Relaxed structures: Fm-3m CsF(100) on P63/mmc MoTe2(0001)

3 cells of CsF(100) on 5 of MoTe2(0001), with [001] along [1-100]; the film is strained by +3.2% and −0.7% in the plane and −0.3% along its normal. The learned potential PET-MAD placed the film on the substrate, for up to three pairs of terminations. DFT then relaxed up to 6 Å on each side of the interface, with the rest of the substrate held and the rest of the film rigid, and the same atoms of each slab alone.

The interface (21 Cs, 21 F, 20 Mo and 40 Te atoms), relaxed in r2SCAN+rVV10:
102
Lattice="0 6.1415 0 -8.8645 -3.0708 0 0 0 60.48" pbc="T T F"
Te -7.097 -2.047 7.064
Te -5.324 1.024 7.064
Te -1.778 1.024 7.064
Te -3.551 4.094 7.064
Te -0.005 4.094 7.064
Mo -5.326 -1.023 8.854
Mo -7.099 2.048 8.854
Mo -3.553 2.048 8.854
Mo -0.007 2.048 8.854
Mo -1.78 5.119 8.854
Te -7.098 -2.047 10.647
Te -5.325 1.024 10.647
Te -1.779 1.024 10.647
Te -3.552 4.094 10.647
Te -0.006 4.094 10.647
Te -5.319 -1.024 14.125
Te -7.092 2.047 14.125
Te -3.546 2.047 14.125
Te 0 2.047 14.125
Te -1.773 5.118 14.125
Mo -7.092 -2.047 15.921
Mo -5.319 1.024 15.921
Mo -1.773 1.024 15.921
Mo -3.546 4.094 15.921
Mo 0 4.094 15.921
Te -5.319 -1.024 17.716
Te -7.092 2.047 17.716
Te -3.546 2.047 17.716
Te 0 2.047 17.716
Te -1.773 5.118 17.716
Te -7.092 -2.047 21.245
Te -5.319 1.024 21.245
Te -1.773 1.024 21.245
Te -3.546 4.094 21.245
Te 0 4.094 21.245
Mo -5.319 -1.024 23.04
Mo -7.092 2.047 23.04
Mo -3.546 2.047 23.04
Mo 0 2.047 23.04
Mo -1.773 5.118 23.04
Te -7.092 -2.047 24.836
Te -5.319 1.024 24.836
Te -1.773 1.024 24.836
Te -3.546 4.094 24.836
Te 0 4.094 24.836
Te -8.854 -1.033 28.343
Te -5.308 -1.036 28.347
Te -7.08 2.037 28.342
Te -3.537 2.036 28.343
Te -1.763 5.108 28.342
Mo -7.085 -2.06 30.138
Mo -8.853 1.017 30.135
Mo -5.309 1.013 30.139
Mo -1.765 1.015 30.135
Mo -3.532 4.082 30.138
Te -8.86 -1.025 31.925
Te -5.308 -1.044 31.925
Te -7.083 2.033 31.932
Te -3.535 2.031 31.931
Te -1.757 5.115 31.927
Cs -5.376 0.517 35.544
Cs -8.331 -2.6 35.551
F -8.333 0.481 35.583
F -2.422 0.485 35.582
Cs -2.422 3.55 35.551
F -5.377 3.564 35.588
F -8.322 -2.598 38.481
Cs -8.321 0.474 38.489
F -5.367 0.481 38.477
Cs -2.413 0.481 38.488
F -2.412 3.55 38.481
Cs -5.367 3.552 38.489
Cs -8.323 -2.615 41.454
F -8.323 0.456 41.454
Cs -5.369 0.456 41.454
F -2.414 0.456 41.454
F -5.369 3.527 41.454
Cs -2.414 3.527 41.454
F -8.323 -2.615 44.422
Cs -8.323 0.456 44.422
F -5.369 0.456 44.422
Cs -2.414 0.456 44.422
Cs -5.369 3.527 44.422
F -2.414 3.527 44.422
Cs -8.323 -2.615 47.39
F -8.323 0.456 47.39
Cs -5.369 0.456 47.39
F -2.414 0.456 47.39
F -5.369 3.527 47.39
Cs -2.414 3.527 47.39
F -8.327 -2.614 50.421
Cs -8.315 0.465 50.364
F -5.372 0.457 50.421
Cs -2.405 0.465 50.364
Cs -5.36 3.536 50.364
F -2.417 3.528 50.421
F -8.327 0.454 53.254
F -2.418 0.454 53.254
F -5.373 3.524 53.254
Cs -8.325 -2.614 53.356
Cs -5.37 0.456 53.356
Cs -2.415 3.527 53.356

The strained slab of Fm-3m CsF(100) alone (21 Cs and 21 F atoms), relaxed in r2SCAN+rVV10:
42
Lattice="0 6.1415 0 -8.8645 -3.0708 0 0 0 32" pbc="T T F"
Cs -5.365 0.444 7.046
Cs -8.323 -2.63 7.057
Cs -2.413 3.516 7.066
F -8.323 0.444 7.162
F -2.414 0.448 7.165
F -5.372 3.517 7.153
F -8.335 -2.643 9.999
F -5.38 0.44 9.986
F -2.428 3.508 9.997
Cs -8.326 0.427 10.069
Cs -2.417 0.428 10.074
Cs -5.375 3.507 10.055
Cs -8.317 -2.64 13.052
F -8.317 0.431 13.052
Cs -5.362 0.431 13.052
F -2.407 0.431 13.052
F -5.362 3.502 13.052
Cs -2.407 3.502 13.052
F -8.317 -2.64 16.02
Cs -8.317 0.431 16.02
F -5.362 0.431 16.02
Cs -2.407 0.431 16.02
Cs -5.362 3.502 16.02
F -2.407 3.502 16.02
Cs -8.317 -2.64 18.988
F -8.317 0.431 18.988
Cs -5.362 0.431 18.988
F -2.407 0.431 18.988
F -5.362 3.502 18.988
Cs -2.407 3.502 18.988
F -8.321 -2.639 22.019
Cs -8.309 0.439 21.962
F -5.366 0.432 22.019
Cs -2.399 0.439 21.962
Cs -5.354 3.51 21.962
F -2.411 3.502 22.019
F -8.321 0.428 24.852
F -2.411 0.428 24.852
F -5.366 3.499 24.852
Cs -8.318 -2.64 24.954
Cs -5.363 0.431 24.954
Cs -2.408 3.502 24.954
